Relaxed structures from a DFT study of gaseous SnH2(NH2)2; name: diamidodihydridotin

They can include metastable forms and fragments. An ion may have rearranged or come apart. Learned potentials proposed many of the starting structures.

The neutral form of SnH2(NH2)2 (6 H, 2 N and 1 Sn atoms, singlet), relaxed in ωB97X-D3(BJ):
9
pbc="F F F"
Sn -0.058 0.757 -0.115
H 0.333 1.467 -1.606
H -0.583 1.814 1.105
N 1.65 -0.092 0.57
H 2.101 -0.731 -0.071
H 1.575 -0.549 1.469
N -1.605 -0.5 -0.479
H -1.443 -1.185 -1.205
H -1.97 -0.981 0.332

The cation of SnH2(NH2)2 (6 H, 2 N and 1 Sn atoms, charge +1, doublet), relaxed in ωB97X-D3(BJ):
9
pbc="F F F"
Sn -0.074 1.111 -0.166
H 0.351 1.668 -1.684
H -0.605 2.026 1.128
N 1.268 -0.3 0.469
H 1.749 -0.913 -0.18
H 1.216 -0.711 1.394
N -1.211 -0.59 -0.337
H -1.077 -1.248 -1.098
H -1.616 -1.045 0.474

The anion of SnH2(NH2)2 (6 H, 2 N and 1 Sn atoms, charge -1, doublet), relaxed in ωB97X-D3(BJ):
9
pbc="F F F"
Sn 0.908 -0.207 0.02
H 2.271 0.78 0.793
H 1.325 0.058 -1.678
N -0.858 -1.483 -0.278
H -1.34 -1.479 0.621
H -0.527 -2.44 -0.387
N -0.465 1.292 0.536
H -0.055 2.217 0.468
H -1.259 1.263 -0.095
